Relaxed point defects in PtSnTe (Pca21)

Each is one defect in a periodic cell, named by the atoms that it adds and removes. Nearby atoms may have rearranged, and its site needn't be the most stable one. Unless it was free, the lattice is the bulk crystal's, which may come from another functional.

Pt in place of one Sn atom (Pt17Sn15Te16, charge -1, atomic moments summing to 0.8 μB), loosely relaxed in r2SCAN+rVV10:
48
Lattice="-6.5137 -6.5374 6.4989 6.5137 -6.5374 6.4989 -6.5137 6.5374 6.4989" pbc="T T T"
Pt -0.03 -1.594 3.234
Pt -3.248 1.606 3.246
Sn -2.405 -0.775 4.118
Te -2.447 -4.08 5.688
Te 4.074 -4.141 5.653
Te -5.661 -2.42 5.711
Te 0.816 -2.418 5.686
Te -2.449 2.45 5.679
Pt -6.475 -4.907 6.485
Pt 0.043 -4.908 6.5
Pt -3.214 -1.595 6.536
Pt -6.485 1.637 6.487
Sn -0.838 -7.293 7.331
Sn 5.654 -7.306 7.293
Sn 2.436 -5.766 7.338
Sn -4.088 -5.742 7.349
Sn -7.337 -0.757 7.343
Sn -4.101 0.797 7.33
Sn -0.833 -0.746 7.405
Te -4.066 -8.961 8.932
Te 2.443 -8.968 8.931
Te -7.285 -4.087 8.938
Te -0.781 -4.085 8.939
Te -7.31 2.444 8.938
Te -3.938 -2.273 9.098
Pt -0.018 -8.132 9.741
Pt -3.275 -4.906 9.749
Pt -6.527 -1.601 9.747
Pt 0.078 -1.618 9.732
Pt -3.281 1.647 9.706
Pt -2.386 -0.763 10.54
Sn -2.416 -7.298 10.575
Sn 0.849 -5.751 10.583
Sn -5.667 -5.748 10.59
Sn -8.935 -0.768 10.569
Sn -5.634 0.77 10.602
Te -2.452 -4.088 12.179
Te -5.727 -2.439 12.185
Te 0.814 -2.422 12.169
Pt -3.201 -8.156 12.985
Pt -6.488 -4.908 13.003
Pt -9.747 -1.596 12.994
Pt -3.264 -1.622 12.98
Sn -4.086 -5.764 13.83
Te -4.022 -9.01 15.401
Te -7.309 -4.069 15.445
Pt -3.278 -4.914 16.244
Sn -5.7 -5.769 17.086

Sn in place of one Pt atom (Pt15Sn17Te16, charge +2), loosely relaxed in r2SCAN+rVV10:
48
Lattice="-6.5137 -6.5374 6.4989 6.5137 -6.5374 6.4989 -6.5137 6.5374 6.4989" pbc="T T T"
Pt -0.043 -1.604 3.222
Pt -3.239 1.628 3.263
Sn -2.427 -0.768 4.083
Te -2.575 -4.027 5.617
Te 0.812 -2.347 5.614
Te -2.452 2.438 5.671
Sn 0.06 -5.02 6.496
Pt -6.492 -4.915 6.488
Pt -3.27 -1.587 6.481
Sn 5.684 -7.311 7.321
Sn -4.099 -5.782 7.319
Sn -0.867 -0.77 7.34
Sn -4.093 0.799 7.281
Sn 2.661 -5.808 7.375
Te -4.073 -8.974 8.927
Te -7.314 -4.098 8.934
Te 2.434 -2.45 8.91
Te -4.068 -2.441 8.914
Te -7.368 2.478 8.922
Te -0.861 -4.082 9.008
Pt -3.308 -4.93 9.726
Pt -6.566 -1.645 9.703
Pt -0.026 -1.622 9.732
Pt -3.248 1.617 9.713
Pt -0.018 -8.166 9.765
Sn -5.626 0.703 10.238
Sn -2.428 -7.306 10.592
Sn -5.689 -5.757 10.588
Sn 0.861 -5.773 10.576
Sn -8.974 -0.795 10.572
Sn -2.41 -0.78 10.568
Te -2.427 -10.611 12.142
Te -5.705 -2.441 12.149
Te 0.799 -8.964 12.181
Te -2.474 -4.115 12.163
Te 0.769 -2.442 12.156
Pt -3.255 -8.15 12.977
Pt -6.503 -4.917 12.984
Pt -0.002 -4.914 12.968
Pt -9.81 -1.672 12.97
Pt -3.216 -1.658 12.969
Sn -0.863 -7.307 13.797
Sn -4.117 -5.769 13.829
Sn -7.468 -1.012 13.887
Te -7.309 -4.113 15.43
Te -4.084 -2.45 15.429
Pt -3.318 -4.939 16.227
Sn -5.686 -5.78 17.1

Sn in place of one Pt atom (Pt15Sn17Te16, charge +4), relaxed in r2SCAN+rVV10:
48
Lattice="-6.5137 -6.5374 6.4989 6.5137 -6.5374 6.4989 -6.5137 6.5374 6.4989" pbc="T T T"
Sn -0.805 -0.802 0.813
Pt -0.023 -1.608 3.222
Pt -3.261 1.631 3.259
Sn -2.414 -0.776 4.091
Te -2.611 -4.057 5.639
Te 0.811 -2.283 5.635
Te -2.448 2.44 5.649
Sn 0.011 -4.873 6.431
Pt -3.236 -1.603 6.493
Sn -4.073 0.799 7.281
Sn -4.132 -5.794 7.359
Sn 2.764 -5.849 7.393
Sn -0.864 -0.724 7.363
Te -4.063 -8.967 8.92
Te -7.323 -4.098 8.939
Te -4.063 -2.443 8.919
Te -7.369 2.483 8.914
Te -0.843 -4.065 9.022
Pt -3.294 -4.923 9.736
Pt -6.555 -1.642 9.699
Pt -0.017 -1.604 9.737
Pt -3.227 1.634 9.712
Pt -0.001 -8.152 9.796
Sn -5.604 0.711 10.203
Sn -2.424 -7.302 10.599
Sn 0.86 -5.763 10.601
Sn -5.679 -5.743 10.586
Sn -8.958 -0.792 10.557
Sn -2.402 -0.777 10.568
Te -2.452 -10.596 12.132
Te -5.689 -2.439 12.131
Te 0.798 -8.977 12.188
Te -2.464 -4.114 12.171
Te 0.799 -2.442 12.151
Pt -0.008 -11.454 12.986
Pt -3.246 -8.154 12.982
Pt -6.492 -4.897 12.977
Pt 0.012 -4.904 12.98
Pt -9.794 -1.652 12.96
Pt -3.234 -1.668 12.96
Sn -0.857 -7.297 13.805
Sn -4.106 -5.759 13.837
Sn -7.445 -1.115 13.923
Te -4.075 -8.976 15.415
Te -7.3 -4.1 15.427
Te -4.07 -2.456 15.433
Pt -3.294 -4.931 16.235
Sn -5.672 -5.771 17.11

Sn in place of one Pt atom (Pt15Sn17Te16, charge +1, atomic moments summing to 0.7 μB), loosely relaxed in r2SCAN+rVV10:
48
Lattice="-6.5137 -6.5374 6.4989 6.5137 -6.5374 6.4989 -6.5137 6.5374 6.4989" pbc="T T T"
Pt -0.043 -1.607 3.22
Pt -3.242 1.627 3.264
Sn -2.428 -0.771 4.084
Te -2.566 -4.03 5.625
Te 0.813 -2.353 5.622
Te -2.45 2.438 5.677
Sn 0.07 -5.059 6.464
Pt -6.49 -4.917 6.49
Pt -3.272 -1.589 6.484
Sn 5.684 -7.312 7.323
Sn -4.096 -5.779 7.321
Sn -0.863 -0.773 7.338
Sn -4.105 0.798 7.278
Sn 2.647 -5.802 7.383
Te -7.316 -4.104 8.925
Te -4.067 -2.441 8.919
Te -7.352 2.456 8.909
Te -0.869 -4.059 8.998
Pt -3.309 -4.932 9.735
Pt -6.561 -1.647 9.69
Pt -0.03 -1.614 9.741
Pt -3.258 1.617 9.685
Pt -0.017 -8.179 9.76
Sn -5.631 0.708 10.308
Sn -2.422 -7.311 10.593
Sn -5.697 -5.761 10.59
Sn 0.846 -5.77 10.554
Sn -8.961 -0.787 10.572
Sn -2.418 -0.769 10.568
Te -2.438 -10.617 12.138
Te 0.795 -8.971 12.182
Te -2.48 -4.112 12.168
Te -5.719 -2.436 12.153
Te 0.767 -2.444 12.16
Pt -3.25 -8.144 12.984
Pt -6.5 -4.92 12.991
Pt -0.004 -4.921 12.953
Pt -9.81 -1.665 12.968
Pt -3.217 -1.642 12.965
Sn -0.857 -7.309 13.802
Sn -4.111 -5.765 13.836
Sn -7.462 -0.998 13.892
Te -4.073 -8.986 15.415
Te -7.307 -4.118 15.427
Te -10.585 -2.438 15.419
Te -4.069 -2.439 15.418
Pt -3.313 -4.928 16.23
Sn -5.684 -5.774 17.096

Sn in place of one Pt atom (Pt15Sn17Te16, charge +3, atomic moments summing to 0.7 μB), loosely relaxed in r2SCAN+rVV10:
48
Lattice="-6.5137 -6.5374 6.4989 6.5137 -6.5374 6.4989 -6.5137 6.5374 6.4989" pbc="T T T"
Sn -0.817 -0.788 0.819
Pt -0.029 -1.61 3.223
Pt -3.25 1.633 3.27
Sn -2.413 -0.765 4.092
Te -2.592 -4.042 5.632
Te 0.817 -2.315 5.627
Te -2.443 2.446 5.668
Pt -6.505 -4.916 6.492
Sn 0.038 -4.945 6.463
Pt -3.251 -1.594 6.49
Sn -4.115 -5.784 7.344
Sn -4.077 0.802 7.283
Sn 2.701 -5.823 7.391
Sn -0.861 -0.747 7.351
Te -4.062 -8.965 8.92
Te 2.448 -8.983 8.932
Te -7.324 -4.098 8.938
Te -4.058 -2.44 8.922
Te -7.366 2.477 8.919
Te -0.848 -4.071 9.017
Pt -3.296 -4.925 9.737
Pt -6.557 -1.645 9.698
Pt -0.013 -1.611 9.734
Pt -3.235 1.632 9.715
Pt -0.001 -8.16 9.78
Sn -5.611 0.705 10.221
Sn -2.417 -7.304 10.595
Sn 0.861 -5.767 10.59
Sn -5.685 -5.749 10.583
Sn -8.96 -0.789 10.558
Sn -2.398 -0.773 10.566
Te -2.438 -10.606 12.145
Te -5.697 -2.437 12.139
Te 0.8 -8.97 12.188
Te -2.462 -4.11 12.171
Te 0.79 -2.437 12.156
Pt -3.245 -8.151 12.979
Pt -6.491 -4.906 12.98
Pt 0.012 -4.904 12.975
Pt -9.795 -1.652 12.962
Pt -3.224 -1.656 12.961
Sn -0.857 -7.296 13.802
Sn -4.105 -5.763 13.834
Sn -7.448 -1.051 13.904
Te -4.069 -8.981 15.41
Te -7.301 -4.106 15.427
Pt -3.305 -4.93 16.233
Sn -5.676 -5.772 17.107

Sn in place of one Te atom (Pt16Sn17Te15, charge +2), loosely relaxed in r2SCAN+rVV10:
48
Lattice="-6.5137 -6.5374 6.4989 6.5137 -6.5374 6.4989 -6.5137 6.5374 6.4989" pbc="T T T"
Pt -0.013 -1.632 3.223
Sn -2.387 -0.757 4.019
Te -2.464 -4.094 5.65
Te 4.039 -4.113 5.679
Te 0.795 -2.458 5.663
Te -5.716 -2.436 5.707
Te -2.469 2.419 5.677
Pt 0.004 -4.931 6.469
Pt -3.26 -1.617 6.471
Sn -0.856 -7.324 7.296
Sn 5.677 -7.33 7.32
Sn -4.105 -5.776 7.287
Sn 2.391 -5.777 7.33
Sn -0.868 -0.788 7.294
Sn -4.114 0.746 7.329
Sn -4.228 -2.654 8.823
Te -7.322 -4.097 8.934
Te -0.858 -4.124 8.919
Te 2.401 -2.442 8.916
Te -7.328 2.432 8.918
Pt -0.007 -8.178 9.707
Pt -3.287 -4.949 9.71
Pt 3.205 -4.917 9.73
Pt -6.57 -1.626 9.72
Pt -0.047 -1.634 9.72
Pt -3.292 1.6 9.725
Sn -2.391 -7.331 10.562
Sn -5.665 -5.782 10.571
Sn 0.81 -5.78 10.561
Sn -8.987 -0.76 10.556
Sn -5.686 0.744 10.555
Sn -2.321 -0.679 10.665
Te -2.454 -4.109 12.139
Te -5.67 -2.462 12.136
Te 0.809 -2.46 12.17
Pt 0.009 -11.466 12.963
Pt -3.25 -8.175 12.972
Pt -6.503 -4.926 12.968
Pt 0.013 -4.925 12.978
Pt -9.754 -1.641 12.979
Pt -3.236 -1.63 12.968
Sn -0.888 -7.294 13.815
Sn -4.107 -5.771 13.788
Te -7.339 -4.101 15.416
Te -10.573 -2.46 15.425
Te -4.062 -2.434 15.405
Pt -3.284 -4.916 16.198
Sn -5.671 -5.76 17.037

Sn in place of one Te atom (Pt16Sn17Te15, charge -2), relaxed in r2SCAN+rVV10:
48
Lattice="-6.5137 -6.5374 6.4989 6.5137 -6.5374 6.4989 -6.5137 6.5374 6.4989" pbc="T T T"
Pt -0.037 -1.607 3.205
Sn -2.43 -0.782 4.065
Te -2.463 -4.112 5.665
Te 4.054 -4.107 5.661
Te 0.791 -2.431 5.655
Te -2.49 2.426 5.665
Pt 0.016 -4.937 6.46
Pt -3.249 -1.627 6.466
Sn -0.837 -7.338 7.307
Sn 5.666 -7.314 7.302
Sn -4.1 -5.759 7.323
Sn 2.418 -5.772 7.308
Sn -7.335 -0.792 7.329
Sn -0.872 -0.794 7.329
Sn -4.108 0.736 7.342
Te -4.069 -8.982 8.93
Te -7.335 -4.102 8.911
Te -0.835 -4.12 8.909
Sn -4.108 -2.482 8.897
Te 2.438 -2.448 8.914
Te -7.331 2.429 8.918
Pt -0.02 -8.174 9.72
Pt -3.295 -4.946 9.703
Pt 3.219 -4.933 9.707
Pt -6.56 -1.638 9.717
Pt -0.024 -1.613 9.724
Pt -3.285 1.606 9.727
Sn -2.484 -0.847 10.512
Sn -5.686 0.737 10.549
Sn -2.414 -7.326 10.579
Sn -5.682 -5.753 10.558
Sn 0.824 -5.773 10.56
Sn -8.957 -0.79 10.586
Te -2.485 -4.108 12.134
Te -5.705 -2.451 12.123
Te 0.818 -8.975 12.167
Te 0.79 -2.442 12.16
Pt 0.022 -11.463 12.97
Pt -3.223 -8.165 12.981
Pt -6.511 -4.935 12.97
Pt 0.009 -4.93 12.969
Pt -9.773 -1.62 12.988
Pt -3.229 -1.613 12.974
Sn -4.102 -5.775 13.817
Te -7.317 -4.119 15.418
Te -4.067 -2.444 15.398
Pt -3.311 -4.933 16.225
Sn -5.697 -5.777 17.073

Te in place of one Sn atom (Pt16Sn15Te17, charge -2), relaxed in r2SCAN+rVV10:
48
Lattice="-6.5137 -6.5374 6.4989 6.5137 -6.5374 6.4989 -6.5137 6.5374 6.4989" pbc="T T T"
Sn -0.823 -0.754 0.864
Pt -0.001 -1.588 3.263
Pt -3.262 1.614 3.264
Sn -2.408 -0.766 4.089
Te -2.441 -4.074 5.674
Te -5.694 -2.439 5.684
Te 0.813 -2.433 5.69
Te -5.697 4.099 5.694
Pt -6.472 -4.926 6.491
Pt 0.036 -4.917 6.489
Pt -3.222 -1.593 6.492
Pt -6.486 1.617 6.507
Sn -0.817 -7.302 7.343
Sn -4.084 -5.751 7.338
Sn -7.338 -0.772 7.346
Sn -4.087 0.775 7.334
Sn 2.442 -5.741 7.353
Sn -0.822 -0.755 7.351
Te 2.45 -8.99 8.939
Te -7.325 -4.058 8.911
Te -0.817 -4.059 8.901
Te -4.105 -2.524 8.874
Te -7.314 2.468 8.923
Pt 0.036 -1.622 9.733
Pt -3.267 1.619 9.724
Pt -0.007 -8.119 9.759
Pt -3.276 -4.93 9.754
Pt -6.512 -1.594 9.755
Pt -9.77 1.622 9.754
Sn -2.411 -7.302 10.603
Sn -5.686 -5.731 10.581
Sn 0.829 -5.717 10.581
Sn -8.92 -0.77 10.591
Sn -5.671 0.793 10.584
Te -2.292 -0.664 10.716
Te -2.42 -4.06 12.149
Te -2.429 -10.598 12.171
Te -8.96 -4.073 12.177
Te -5.708 -2.443 12.171
Pt -3.229 -8.134 13.006
Pt -6.49 -4.912 12.986
Pt -9.728 -1.607 13.003
Pt -3.252 -1.616 13.041
Sn -4.073 -5.736 13.831
Te -4.043 -8.996 15.416
Te -7.3 -4.063 15.416
Te -10.564 -2.452 15.424
Sn -5.657 -5.758 17.085

Te in place of one Sn atom (Pt36Sn35Te37, charge +2), relaxed in r2SCAN+rVV10:
108
Lattice="0 -6.5374 12.9978 13.0274 0 -6.4989 6.5137 13.0748 0" pbc="T T T"
Sn 15.437 7.328 -5.718
Sn 18.709 12.296 -5.665
Te 12.216 2.419 -4.067
Te 15.442 4.08 -4.085
Te 15.49 10.591 -4.056
Pt 13.007 -1.616 -3.262
Pt 9.745 1.599 -3.261
Pt 13.01 4.925 -3.266
Pt 16.266 8.125 -3.268
Pt 13.012 11.435 -3.269
Sn 10.621 -0.783 -2.409
Sn 7.355 0.757 -2.425
Sn 13.868 0.771 -2.415
Sn 10.603 5.75 -2.431
Sn 13.823 7.335 -2.426
Te 4.078 2.444 -0.814
Te 10.58 2.441 -0.811
Te 7.327 4.093 -0.835
Te 13.811 4.099 -0.806
Te 10.587 8.982 -0.818
Te 17.105 8.979 -0.795
Te 7.328 10.646 -0.814
Te 13.838 10.643 -0.811
Pt 9.789 -1.614 -0.008
Pt 6.543 1.604 -0.027
Pt 13.044 1.604 -0.016
Pt 3.281 4.931 -0.001
Pt 9.771 4.936 -0.015
Pt 16.304 4.939 -0.033
Pt 6.544 8.153 -0.029
Pt 13.046 8.151 -0.017
Pt 9.8 11.465 -0.02
Sn 5.678 -0.777 0.83
Sn 12.184 -0.778 0.832
Sn 2.427 0.769 0.819
Sn 8.929 0.773 0.829
Sn 5.703 5.76 0.781
Sn 12.166 5.772 0.824
Sn 8.936 7.332 0.825
Sn 15.432 7.339 0.85
Te 12.217 -4.113 2.439
Te 8.95 -2.438 2.443
Te 5.706 2.401 2.417
Te 12.191 2.433 2.419
Te 8.913 4.116 2.444
Te 15.474 4.128 2.402
Te 5.714 8.964 2.421
Te 12.214 8.962 2.428
Te 8.957 10.64 2.432
Pt 6.484 -1.617 3.232
Pt 13.002 -1.608 3.232
Pt 3.232 1.624 3.236
Pt 9.731 1.61 3.239
Pt 16.26 1.618 3.217
Pt 6.464 4.929 3.237
Pt 12.999 4.931 3.212
Pt 16.264 8.149 3.249
Pt 9.758 8.155 3.235
Te 4.068 5.739 4.048
Sn 4.096 -0.78 4.077
Sn 10.611 -0.78 4.078
Sn 7.353 0.761 4.086
Sn 13.861 0.786 4.061
Sn 10.616 5.768 4.082
Sn 17.14 5.769 4.083
Sn 7.38 7.336 4.089
Sn 13.868 7.318 4.082
Te 10.588 -4.102 5.693
Te 0.81 -2.432 5.689
Te 7.322 -2.434 5.681
Te 13.833 -2.431 5.685
Te 4.074 2.415 5.69
Te 10.585 2.437 5.682
Te 17.11 2.444 5.665
Te 7.329 4.097 5.691
Te 13.842 4.104 5.663
Te 10.592 8.981 5.688
Pt 13.056 -4.932 6.483
Pt 3.276 -1.609 6.484
Pt 9.788 -1.611 6.484
Pt 6.541 1.603 6.48
Pt 13.045 1.613 6.468
Pt 9.799 4.929 6.484
Pt 16.313 4.907 6.482
Pt 6.545 8.146 6.491
Pt 13.055 8.144 6.481
Sn 8.933 -5.775 7.324
Sn 5.676 -0.782 7.326
Sn 12.184 -0.773 7.323
Sn 2.405 0.767 7.325
Sn 8.932 0.774 7.326
Sn 12.201 5.757 7.325
Sn 8.944 7.318 7.331
Sn 5.699 5.764 7.351
Te 5.709 -4.12 8.927
Te 2.439 -2.441 8.935
Te 8.949 -2.449 8.926
Te 5.703 2.423 8.922
Te 12.2 2.427 8.909
Te 8.957 4.093 8.934
Pt 3.245 -4.926 9.736
Pt 6.487 -1.615 9.728
Pt 9.748 1.606 9.734
Pt 6.496 4.919 9.742
Sn 4.094 -0.781 10.568
Sn 7.356 0.774 10.567
Sn 10.618 5.758 10.57
Sn 7.369 7.314 10.581
